Relaxed point defects in Mg2ZnTe3 (Cc)

Each is one defect in a periodic cell, named by the atoms that it adds and removes. Nearby atoms may have rearranged, and its site needn't be the most stable one. Unless it was free, the lattice is the bulk crystal's, which may come from another functional.

One interstitial Ag atom (AgMg16Te24Zn8), relaxed in r2SCAN+rVV10 with the lattice free:
49
Lattice="6.4242 6.7447 -7.3053 12.8538 -0.0001 -14.6059 -15.5112 -13.4832 -0.011" pbc="T T T"
Te 17.942 5.61 -21.028
Mg 2.508 -7.879 -18.252
Zn 10.3 1.089 -18.262
Mg 14.133 3.422 -18.212
Te 1.159 -5.604 -17.394
Te 5.148 -3.494 -17.403
Te 12.79 1.134 -17.38
Te 9.043 -1.037 -17.295
Ag 6.46 -1.13 -15.485
Mg -2.65 -12.337 -14.613
Mg 1.218 -5.609 -14.619
Mg 5.07 -3.46 -14.596
Zn 9.034 -1.079 -14.579
Mg 8.987 3.336 -14.618
Zn 12.845 5.662 -14.61
Te -0.153 -7.875 -13.77
Te 7.758 -3.312 -13.694
Te 3.709 -1.138 -13.738
Te 11.617 3.479 -13.734
Te 3.831 -5.738 -13.617
Te 7.725 1.062 -13.575
Mg -3.922 -10.069 -10.966
Mg -0.053 -7.859 -11.001
Zn -3.945 -5.641 -10.983
Mg -0.037 -3.32 -10.981
Mg 3.813 -1.136 -10.951
Zn 7.732 1.096 -10.901
Te -1.438 -5.573 -10.121
Te 2.597 -3.493 -10.091
Te 2.453 1.135 -10.105
Te 6.475 3.275 -10.072
Te -5.181 -7.773 -9.985
Te 6.438 -1.025 -9.965
Mg -9.08 -10.163 -7.309
Zn -5.22 -7.826 -7.318
Mg -1.361 -5.57 -7.31
Mg -5.215 -3.412 -7.313
Zn -1.313 -1.091 -7.312
Mg 2.552 1.104 -7.327
Te -6.442 -10.016 -6.451
Te -2.583 -3.247 -6.43
Te 1.186 -1.146 -6.441
Te -6.463 -5.706 -6.331
Te 5.16 1.034 -6.326
Zn -6.483 -5.682 -3.671
Mg -2.576 -3.354 -3.654
Mg 1.287 -1.134 -3.658
Te -11.594 -10.211 -2.781
Te -7.726 -7.793 -2.667

One interstitial H atom (HMg24Te36Zn12, net moment 1 μB), relaxed in r2SCAN+rVV10 with the lattice free:
73
Lattice="9.0793 -6.7226 7.2793 9.0668 6.7168 7.2895 13.0444 0.0101 29.1334" pbc="T T T"
Zn 2.566 1.079 3.641
Te 5.202 -3.444 4.52
Te 5.068 1.132 4.512
Mg 9.044 -5.586 7.266
Zn 9.049 -1.037 7.317
Mg 5.201 1.157 7.293
Te 7.821 -3.234 8.156
Te 7.831 1.122 8.247
Mg 7.779 -3.317 10.927
Mg 11.64 -1.12 10.925
Zn 7.783 1.107 10.907
Mg 11.64 3.409 10.932
Te 10.415 -3.463 11.791
Te 10.281 1.14 11.79
Te 6.528 -1.016 11.887
Te 14.252 -1.007 11.928
Te 10.375 5.69 11.921
Mg 10.38 -3.395 14.563
Zn 14.229 -1.058 14.592
Mg 10.369 1.146 14.567
Mg 14.253 3.338 14.584
Te 13.008 -3.246 15.443
Te 9.021 -1.123 15.429
Te 12.891 5.613 15.436
Te 16.724 -1.098 15.458
Te 12.979 1.057 15.571
Mg 12.985 -3.305 18.218
Mg 16.833 -1.121 18.231
Zn 12.981 1.09 18.232
Te 15.61 -3.459 19.1
Te 15.479 1.139 19.104
Te 11.736 3.268 19.088
Te 11.732 -1.024 19.223
Zn 15.593 5.644 21.831
Mg 15.575 -3.358 21.877
Zn 11.73 -1.059 21.889
Zn 19.464 -1.062 21.861
Mg 15.555 1.118 21.886
Te 18.219 -3.24 22.718
Te 14.339 3.482 22.712
Te 14.204 -1.124 22.821
Te 18.186 1.04 22.842
Mg 18.188 -3.307 25.487
Mg 22.049 -1.119 25.493
Zn 18.184 1.081 25.499
Mg 18.193 5.584 25.499
Mg 14.259 -1.136 25.654
Te 16.839 -5.592 26.347
Te 12.902 1.184 26.347
Te 20.686 1.141 26.362
Te 16.935 3.258 26.359
Te 16.93 -1.03 26.484
Mg 20.78 -3.381 29.14
Zn 16.91 -1.072 29.139
Mg 20.769 1.145 29.14
Mg 16.881 3.323 29.131
Te 19.416 -1.114 30.004
Te 19.518 3.48 29.996
Te 19.516 -5.67 30.117
Te 15.626 1.035 30.115
Te 23.402 1.031 30.094
Zn 23.442 0.961 32.733
Mg 23.386 -3.31 32.761
Mg 19.493 -1.107 32.775
Mg 19.404 3.432 32.76
Te 22.068 3.115 33.557
Te 22.107 -1.049 33.779
H 22.866 4.93 34.898
Mg 22.141 3.464 36.347
Mg 25.969 1.13 36.419
Te 24.607 -1.125 37.281
Te 24.749 3.467 37.294
Zn 28.55 1.115 40.062

One interstitial Co atom (CoMg24Te36Zn12, net moment 1 μB), relaxed in r2SCAN+rVV10 with the lattice free:
73
Lattice="-9.1007 -6.7047 -7.2822 -0.0079 -13.4435 0.0411 -5.09 -13.4912 14.6014" pbc="T T T"
Mg -10.348 -21.309 -3.576
Mg -10.353 -16.784 -3.599
Mg -6.495 -14.593 -3.574
Zn -10.352 -12.364 -3.581
Mg -6.439 -10.069 -3.605
Zn -6.472 -5.659 -3.614
Te -3.962 -5.605 -2.759
Te -7.729 -16.93 -2.707
Te -7.842 -12.316 -2.735
Te -3.801 -10.236 -2.734
Te -3.889 -14.5 -2.582
Te -7.721 -7.781 -2.632
Zn -11.629 -14.532 0.046
Mg -7.769 -12.319 0.044
Mg -3.874 -10.16 0.037
Mg -3.876 -5.605 0.018
Mg -0.015 -3.421 0.039
Zn -7.751 -21.263 0.069
Mg -11.598 -19.024 0.07
Mg -7.747 -16.85 0.066
Zn -3.903 -14.541 0.069
Zn -0.016 -7.833 0.058
Te -9.025 -23.424 0.94
Te -5.12 -16.72 0.949
Te -9.125 -14.584 0.918
Te -1.394 -14.598 0.925
Te -1.239 -10.026 0.904
Te -5.231 -7.875 0.872
Te -5.153 -12.427 1.047
Te -1.266 -5.711 1.036
Te -8.99 -19.141 1.057
Mg -5.114 -7.856 3.647
Zn -12.924 -25.852 3.717
Mg -8.996 -23.532 3.713
Zn -8.991 -19.112 3.715
Mg -12.851 -16.783 3.685
Mg -5.124 -16.783 3.722
Mg -8.996 -14.592 3.703
Zn -5.112 -12.386 3.708
Mg -12.797 -21.388 3.777
Te -6.346 -10.19 4.511
Te -10.415 -25.783 4.553
Te -6.488 -19.051 4.574
Te -10.228 -16.93 4.57
Te -2.498 -16.922 4.612
Te -2.611 -12.344 4.572
Te -10.199 -21.241 4.73
Te -6.377 -14.49 4.701
Te -2.507 -7.784 4.667
Mg -10.471 -25.822 7.32
Mg -6.418 -23.507 7.312
Mg -10.295 -16.904 7.345
Zn -6.474 -14.462 7.332
Zn -10.283 -21.278 7.38
Mg -6.441 -19.023 7.352
Mg -2.578 -16.871 7.392
Te -11.708 -28.101 8.247
Te -7.853 -25.704 8.211
Te -11.574 -23.442 8.222
Te -7.784 -21.28 8.24
Te -7.67 -16.69 8.214
Te -3.786 -10.004 8.195
Te -11.588 -19.178 8.322
Te -3.826 -19.169 8.342
Te -3.859 -14.545 8.308
Co -5.945 -13.332 9.433
Zn -7.708 -25.906 10.948
Mg -7.683 -21.369 11.012
Mg -7.694 -16.815 10.985
Te -5.067 -12.398 11.78
Te -5.057 -16.972 11.867
Te -5.067 -21.266 11.999
Mg -5.11 -25.863 14.626

One interstitial C atom (CMg24Te36Zn12), relaxed in r2SCAN+rVV10 with the lattice free:
73
Lattice="9.0273 -6.672 7.1578 9.0433 6.7 7.1639 12.7262 0.0285 28.9674" pbc="T T T"
C 3.392 0.286 3.04
Mg 3.101 -1.878 3.274
Te 5.215 -3.378 4.404
Mg 5.054 1.09 7.009
Zn 9.032 -1.07 7.211
Mg 9.03 3.278 7.222
Mg 9.172 -5.59 7.33
Te 7.806 -3.271 8.072
Te 7.66 1.004 8.112
Mg 11.527 -0.975 10.842
Zn 7.77 1.034 10.84
Zn 10.928 -5.669 11.254
Te 10.254 1.343 11.527
Te 14.212 -0.973 11.703
Te 10.195 -3.286 11.767
Te 6.37 -1.007 11.846
Mg 10.242 1.124 14.258
Mg 14.194 3.31 14.338
Zn 14.19 -1.031 14.363
Mg 10.221 -3.325 14.534
Te 12.929 -3.242 15.178
Te 16.703 -1.109 15.241
Te 12.767 5.567 15.201
Te 12.865 1.05 15.318
Te 8.868 -1.059 15.363
Mg 12.765 -3.326 17.97
Mg 16.476 -1.196 18.004
Zn 12.787 1.097 17.975
Mg 16.622 3.416 18.008
Mg 12.827 5.596 17.99
Te 15.351 -3.548 18.876
Te 15.274 1.142 18.863
Te 11.587 3.266 18.889
Te 11.542 -1.014 18.989
Te 18.946 -1.218 19.201
Mg 15.372 -3.384 21.645
Zn 11.552 -1.017 21.647
Mg 15.404 1.134 21.639
Zn 15.41 5.629 21.674
Zn 19.199 -1.138 21.811
Te 14.032 -1.103 22.538
Te 17.99 -3.338 22.563
Te 18.01 1.069 22.64
Te 14.179 3.448 22.564
Mg 17.951 -3.359 25.304
Mg 13.999 -1.129 25.318
Zn 17.952 1.108 25.278
Mg 14.094 3.336 25.337
Mg 17.929 5.609 25.298
Te 16.668 -1.034 26.131
Te 20.458 1.135 26.073
Te 16.719 3.255 26.196
Te 16.561 -5.547 26.269
Te 12.707 1.125 26.326
Zn 16.707 -1.15 28.728
Mg 20.595 -3.389 28.816
Mg 20.555 1.118 28.848
Mg 16.728 3.443 28.957
Te 19.198 -1.158 29.675
Te 19.377 3.505 29.689
Te 19.3 -5.623 29.885
Te 15.709 0.993 29.947
Te 23.155 1.048 29.854
Mg 19.42 -1.198 32.45
Mg 19.22 3.522 32.437
Zn 23.126 1.11 32.51
Zn 19.219 -5.541 32.554
Te 17.92 1.085 33.057
Te 21.809 3.243 33.398
Te 21.943 -1.033 33.518
Mg 25.672 1.19 36.219
Te 24.273 -1.078 37.032
Te 24.414 3.549 36.978

One interstitial N atom (Mg24NTe36Zn12, net moment 1 μB), relaxed in r2SCAN+rVV10 with the lattice free:
73
Lattice="-9.011 6.6507 -7.2798 -0.0612 -13.4554 -0.0659 -5.1581 -13.407 14.571" pbc="T T T"
Mg -9.054 -5.652 -7.319
Zn -6.503 -5.779 -3.659
Mg -6.352 -1.452 -3.737
Mg -6.474 3.262 -3.692
Mg -10.355 -7.956 -3.626
Zn -10.211 0.95 -3.649
N -4.423 -1.975 -3.517
Te -3.902 -10.181 -2.844
Te -4.014 -5.657 -2.798
Te -7.778 -3.636 -2.781
Te -7.676 0.903 -2.819
Te -7.739 -7.908 -2.686
Te -3.217 -0.921 -2.288
Mg -7.811 -12.386 -0.106
Mg -3.917 -10.123 -0.059
Zn -7.76 -7.875 -0.026
Mg -3.884 -5.591 -0.026
Mg -7.763 -3.461 -0.017
Zn -3.919 -0.98 0.293
Te -9.015 -10.051 0.822
Te -1.297 -9.979 0.817
Te -5.257 -7.858 0.834
Te -5.124 -3.246 0.864
Te -9.095 -1.185 0.864
Te -1.339 -1.109 0.942
Te -5.251 -12.327 1.03
Te -9.012 -5.758 0.963
Te -1.273 -5.685 0.963
Mg -12.889 -16.758 3.552
Mg -5.199 -16.808 3.586
Mg -9.068 -14.602 3.58
Mg -9.073 -10.089 3.604
Mg -1.364 -10.076 3.596
Mg -5.162 -7.883 3.611
Zn -9.039 -5.713 3.622
Zn -5.231 -12.351 3.684
Te -10.28 -16.959 4.415
Te -2.551 -16.984 4.444
Te -10.444 -12.353 4.465
Te -2.716 -12.339 4.486
Te -6.454 -10.176 4.527
Te -6.526 -5.63 4.464
Te -6.456 -14.505 4.585
Te -10.336 -7.807 4.608
Te -2.552 -7.768 4.609
Mg -6.481 -19.109 7.173
Mg -10.36 -16.889 7.187
Mg -2.636 -16.86 7.222
Zn -6.463 -14.556 7.245
Mg -10.377 -12.354 7.25
Mg -2.615 -12.312 7.264
Mg -6.486 -10.148 7.297
Zn -10.338 -7.836 7.273
Zn -2.583 -7.795 7.273
Te -7.707 -16.763 7.971
Te -11.729 -14.635 8.058
Te -3.974 -14.581 8.118
Te -11.617 -10.011 8.101
Te -3.842 -9.97 8.127
Te -7.834 -7.873 8.14
Te -11.608 -19.17 8.237
Te -3.892 -19.145 8.213
Te -7.751 -12.454 8.271
Mg -8.078 -16.74 10.698
Mg -7.793 -21.266 10.849
Zn -3.952 -19.025 10.888
Mg -3.957 -14.616 10.906
Zn -7.586 -12.133 10.881
Te -5.323 -16.918 11.67
Te -5.19 -21.175 11.844
Te -5.126 -12.233 11.799
Zn -5.214 -21.208 14.502
Mg -5.24 -16.8 14.451

One interstitial Cl atom (ClMg24Te36Zn12), relaxed in r2SCAN+rVV10 with the lattice free:
73
Lattice="9.0963 -6.7303 7.3034 9.0881 6.7343 7.3172 13.0782 0.0221 29.2291" pbc="T T T"
Zn 2.474 1.005 3.556
Te 4.948 0.975 4.347
Te 5.197 -3.471 4.502
Cl 6.623 3.124 6.282
Mg 5.279 1.281 7.188
Mg 8.906 3.302 7.186
Zn 9.112 -1.109 7.333
Te 7.808 -3.266 8.138
Te 7.879 0.91 8.447
Mg 7.801 -3.326 10.917
Mg 11.658 -1.14 10.94
Mg 11.648 3.408 10.916
Zn 7.841 1.024 11.056
Te 10.427 -3.5 11.793
Te 14.256 -0.972 11.92
Te 10.342 1.128 11.876
Te 6.516 -1.072 11.965
Te 10.348 5.66 11.961
Mg 10.359 -3.393 14.58
Zn 14.277 -1.047 14.628
Mg 14.243 3.392 14.605
Mg 10.399 1.155 14.651
Te 12.946 5.719 15.44
Te 12.929 -3.193 15.543
Te 9.009 -1.119 15.462
Te 16.798 -1.03 15.549
Te 13.012 1.091 15.623
Mg 13.002 -3.31 18.293
Mg 16.833 -1.128 18.303
Zn 12.998 1.11 18.279
Te 15.646 -3.507 19.14
Te 15.502 1.167 19.137
Te 11.77 3.301 19.119
Te 11.754 -1.014 19.281
Mg 15.614 -3.388 21.915
Zn 11.705 -1.079 21.948
Zn 19.527 -1.05 21.931
Mg 15.612 1.18 21.909
Zn 15.593 5.643 21.929
Te 14.246 -1.09 22.712
Te 18.253 -3.225 22.791
Te 14.352 3.486 22.826
Te 18.221 1.047 22.916
Mg 22.102 -1.09 25.527
Mg 14.424 -1.025 25.479
Mg 18.221 -3.31 25.566
Zn 18.248 1.111 25.583
Mg 18.251 5.577 25.56
Te 16.922 -5.622 26.424
Te 12.945 1.161 26.385
Te 20.738 1.151 26.467
Te 16.98 3.271 26.459
Te 16.997 -1.003 26.556
Mg 20.829 -3.392 29.199
Zn 16.905 -1.101 29.224
Mg 16.999 3.325 29.248
Mg 20.798 1.158 29.256
Te 19.434 -1.14 30.05
Te 15.64 1.046 30.135
Te 19.54 -5.666 30.187
Te 23.445 1.032 30.187
Te 19.598 3.488 30.209
Mg 19.552 -1.155 32.83
Zn 23.527 1.08 32.842
Mg 23.423 -3.273 32.914
Mg 19.608 3.353 33.064
Te 22.433 3.326 33.579
Te 22.164 -0.968 33.881
Mg 22.127 -5.558 36.468
Mg 25.996 1.174 36.529
Te 24.701 -1.139 37.385
Te 24.678 3.487 37.364
Zn 28.606 1.123 40.164
